Relaxed surfaces of YSn2 (Cmcm)

Miller indices refer to the conventional cell with roughly a = 4.3 Å, b = 16.2 Å, c = 4.3 Å. A slab's termination, or an adsorbate's site, needn't be the most stable one. Unless it was free, the lattice is the bulk crystal's, which may come from another functional.

A (010) slab with Y beyond the crystal's formula (Sn6Y4), relaxed in PBEsol:
10
Lattice="4.3069 0 0 0 4.3665 0 0 0 26.5471" pbc="T T F"
Y 1.077 0 7.932
Sn 3.23 2.183 8.151
Sn 1.077 2.183 10.341
Y 3.23 0 10.844
Sn 1.077 0 13.288
Sn 3.23 2.183 13.259
Y 1.077 2.183 15.703
Sn 3.23 0 16.206
Sn 1.077 0 18.397
Y 3.23 2.183 18.615

A (010) slab with Sn4 beyond the crystal's formula (Sn8Y2), relaxed in PBEsol:
10
Lattice="4.3069 0 0 0 4.3665 0 0 0 26.5471" pbc="T T F"
Sn 1.077 0 8.066
Sn 3.23 2.183 8.076
Sn 1.077 2.183 10.415
Y 3.23 0 10.85
Sn 1.077 0 13.279
Sn 3.23 2.183 13.268
Y 1.077 2.183 15.698
Sn 3.23 0 16.132
Sn 1.077 0 18.471
Sn 3.23 2.183 18.481

A (010) slab with Sn2 beyond the crystal's formula (Sn6Y2), relaxed in PBEsol:
8
Lattice="4.3069 0 0 0 4.3665 0 0 0 23.3835" pbc="T T F"
Sn 3.23 0 7.737
Sn 1.077 2.183 7.893
Y 1.077 0 10.276
Sn 3.23 2.183 10.511
Sn 1.077 2.183 12.873
Y 3.23 0 13.108
Sn 3.23 2.183 15.491
Sn 1.077 0 15.646

A (010) slab with Sn4 beyond the crystal's formula (Sn8Y2), relaxed in PBEsol:
10
Lattice="4.3069 0 0 0 4.3665 0 0 0 28.2492" pbc="T T F"
Sn 3.23 0 7.889
Sn 3.23 2.183 10.037
Sn 1.077 0 10.064
Y 1.077 2.183 12.497
Sn 3.23 0 13.118
Sn 1.077 0 15.131
Y 3.23 2.183 15.753
Sn 3.23 0 18.185
Sn 1.077 2.183 18.212
Sn 1.077 0 20.36
